Relaxed structures from a DFT study of an adatom of H on free-standing monolayer WSe2 (2H) under 2% biaxial tension

They can include metastable forms and reference structures, such as a clean host or a free molecule. Learned potentials proposed many of the starting structures, and made any amorphous part.

A slab (HSe72W36, net moment 1 μB), relaxed in rev-vdW-DF2:
109
Lattice="20.2228 0 0 -10.1114 17.5135 0 0 0 19" pbc="T T F"
Se 6.739 7.779 7.249
Se 10.113 7.779 7.249
Se 5.049 10.696 7.247
Se 8.426 10.697 7.245
Se 11.803 10.696 7.247
Se 6.724 13.607 7.229
Se 10.128 13.607 7.229
Se -0.003 1.938 7.282
Se 3.368 1.943 7.266
Se 6.74 1.944 7.261
Se 10.112 1.944 7.261
Se 13.484 1.943 7.266
Se 16.855 1.938 7.282
Se -1.685 4.861 7.265
Se 1.684 4.865 7.259
Se 5.054 4.861 7.257
Se 8.426 4.861 7.255
Se 11.798 4.861 7.257
Se 15.169 4.865 7.259
Se -3.369 7.783 7.258
Se -0.001 7.783 7.258
Se 3.368 7.782 7.254
Se 13.485 7.782 7.254
Se -5.054 10.705 7.256
Se -1.685 10.705 7.259
Se 1.684 10.705 7.256
Se -6.745 13.629 7.265
Se -3.371 13.625 7.262
Se 0.001 13.625 7.262
Se 3.374 13.628 7.265
Se -5.061 16.542 7.268
Se -1.685 16.541 7.264
Se 1.691 16.542 7.268
Se 8.426 16.547 7.308
Se -8.44 16.552 7.283
Se 5.069 16.552 7.283
W 3.368 0.002 8.931
W 6.74 0.001 8.922
W 10.112 0.001 8.922
W 13.484 0.002 8.931
W -1.685 2.925 8.935
W 1.691 2.927 8.923
W 5.056 2.919 8.919
W 8.426 2.918 8.917
W 11.796 2.919 8.919
W 15.162 2.927 8.923
W -3.37 5.84 8.919
W 0 5.84 8.919
W 3.371 5.839 8.914
W 6.741 5.837 8.911
W 10.112 5.837 8.911
W 13.482 5.839 8.914
W -5.056 8.758 8.913
W -1.685 8.758 8.915
W 1.685 8.758 8.913
W 5.055 8.755 8.908
W 8.426 8.751 8.904
W 11.797 8.755 8.908
W -3.371 11.677 8.917
W 0.001 11.677 8.917
W 3.372 11.673 8.913
W 6.735 11.669 8.9
W 10.117 11.669 8.9
W 13.48 11.673 8.913
W 8.426 14.542 8.859
W -5.056 14.595 8.922
W -1.685 14.594 8.921
W 1.686 14.595 8.922
W 5.068 14.596 8.922
W 11.784 14.596 8.922
W -0.002 0.011 8.966
W 16.854 0.011 8.966
Se 6.742 1.948 10.577
Se 10.11 1.948 10.577
Se 0.011 1.972 10.594
Se 3.375 1.953 10.583
Se 13.478 1.953 10.583
Se 16.841 1.972 10.594
Se -1.685 4.877 10.583
Se 1.689 4.875 10.577
Se 5.058 4.869 10.572
Se 8.426 4.867 10.57
Se 11.795 4.869 10.572
Se 15.163 4.875 10.577
Se -3.372 7.788 10.573
Se 0.001 7.788 10.573
Se 3.373 7.786 10.569
Se 6.743 7.784 10.565
Se 10.11 7.784 10.565
Se 13.48 7.786 10.569
Se -5.058 10.703 10.572
Se -1.685 10.703 10.574
Se 1.688 10.703 10.572
Se 5.059 10.699 10.567
Se 8.426 10.699 10.555
Se 11.793 10.699 10.567
Se -6.747 13.618 10.573
Se -3.371 13.62 10.578
Se 0 13.62 10.578
Se 3.377 13.617 10.573
Se 6.757 13.615 10.56
Se 10.095 13.615 10.559
Se -8.415 16.532 10.597
Se -5.053 16.539 10.582
Se -1.685 16.54 10.578
Se 1.682 16.539 10.582
Se 5.045 16.532 10.597
Se 8.426 16.644 10.713
H 18.538 0.338 11.771

A slab (HSe72W36, charge -1), relaxed in rev-vdW-DF2:
109
Lattice="20.2228 0 0 -10.1114 17.5135 0 0 0 19" pbc="T T F"
Se 1.68 4.864 7.248
Se 5.051 4.861 7.246
Se 8.426 4.86 7.244
Se 11.802 4.861 7.247
Se 15.173 4.863 7.249
Se -3.368 7.781 7.248
Se -0.003 7.781 7.248
Se 3.366 7.782 7.242
Se 6.737 7.779 7.236
Se 10.115 7.779 7.236
Se 13.486 7.782 7.242
Se -5.052 10.704 7.242
Se -1.685 10.704 7.247
Se 1.681 10.704 7.242
Se 5.047 10.698 7.23
Se 8.426 10.698 7.224
Se 11.805 10.699 7.23
Se -6.742 13.628 7.244
Se -3.37 13.624 7.25
Se 3.371 13.628 7.244
Se 6.722 13.61 7.2
Se 10.13 13.61 7.201
Se -0.012 1.928 7.28
Se 3.363 1.941 7.253
Se 6.738 1.942 7.251
Se 10.115 1.942 7.251
Se 13.49 1.941 7.253
Se 16.864 1.927 7.28
Se -1.685 4.856 7.257
Se 0 13.624 7.25
Se -5.068 16.541 7.258
Se -1.685 16.54 7.253
Se 1.698 16.541 7.258
Se -8.451 16.553 7.275
Se 5.081 16.553 7.275
Se 8.426 16.567 7.252
W 8.424 14.58 8.804
W 3.363 0.006 8.919
W 13.49 0.005 8.919
W -1.685 2.926 8.933
W 1.686 2.927 8.907
W 5.052 2.917 8.906
W 8.426 2.917 8.904
W 11.801 2.917 8.906
W 15.166 2.926 8.908
W -3.369 5.839 8.91
W -0.001 5.839 8.91
W 3.367 5.84 8.902
W 6.74 5.837 8.897
W 10.113 5.837 8.898
W 13.486 5.84 8.902
W -5.055 8.759 8.901
W -1.685 8.759 8.904
W 1.685 8.759 8.901
W 5.055 8.758 8.893
W 8.426 8.754 8.886
W 11.798 8.758 8.893
W -6.741 11.675 8.895
W -3.37 11.676 8.904
W 0 11.675 8.904
W 3.37 11.675 8.895
W 6.737 11.676 8.874
W 10.115 11.676 8.874
W -5.057 14.591 8.908
W -1.685 14.593 8.908
W 1.687 14.591 8.907
W 5.071 14.58 8.896
W 11.781 14.582 8.896
W -3.373 17.511 8.909
W 0.002 17.511 8.909
W 6.785 17.509 8.968
W 10.068 17.509 8.968
Se 6.743 7.788 10.549
Se 10.109 7.788 10.549
Se 5.064 10.71 10.547
Se 8.426 10.709 10.53
Se 11.788 10.71 10.547
Se 6.782 13.639 10.529
Se 10.069 13.639 10.527
Se 6.74 1.946 10.562
Se 10.113 1.946 10.562
Se 0.001 1.963 10.594
Se 3.366 1.952 10.571
Se 13.486 1.952 10.571
Se 16.852 1.963 10.594
Se -1.685 4.879 10.578
Se 1.687 4.872 10.567
Se 5.055 4.868 10.557
Se 8.426 4.868 10.556
Se 11.797 4.868 10.557
Se 15.166 4.871 10.567
Se -3.372 7.789 10.561
Se 0.002 7.789 10.561
Se 3.373 7.789 10.556
Se 13.479 7.789 10.556
Se -5.06 10.705 10.557
Se -1.685 10.704 10.561
Se 1.69 10.704 10.557
Se -6.754 13.618 10.555
Se -3.372 13.619 10.565
Se 0.001 13.618 10.564
Se 3.383 13.617 10.555
Se -8.427 16.523 10.577
Se -5.059 16.537 10.566
Se -1.685 16.539 10.565
Se 1.689 16.537 10.566
Se 5.057 16.522 10.576
Se 8.426 16.693 10.773
H 18.539 0.51 11.8
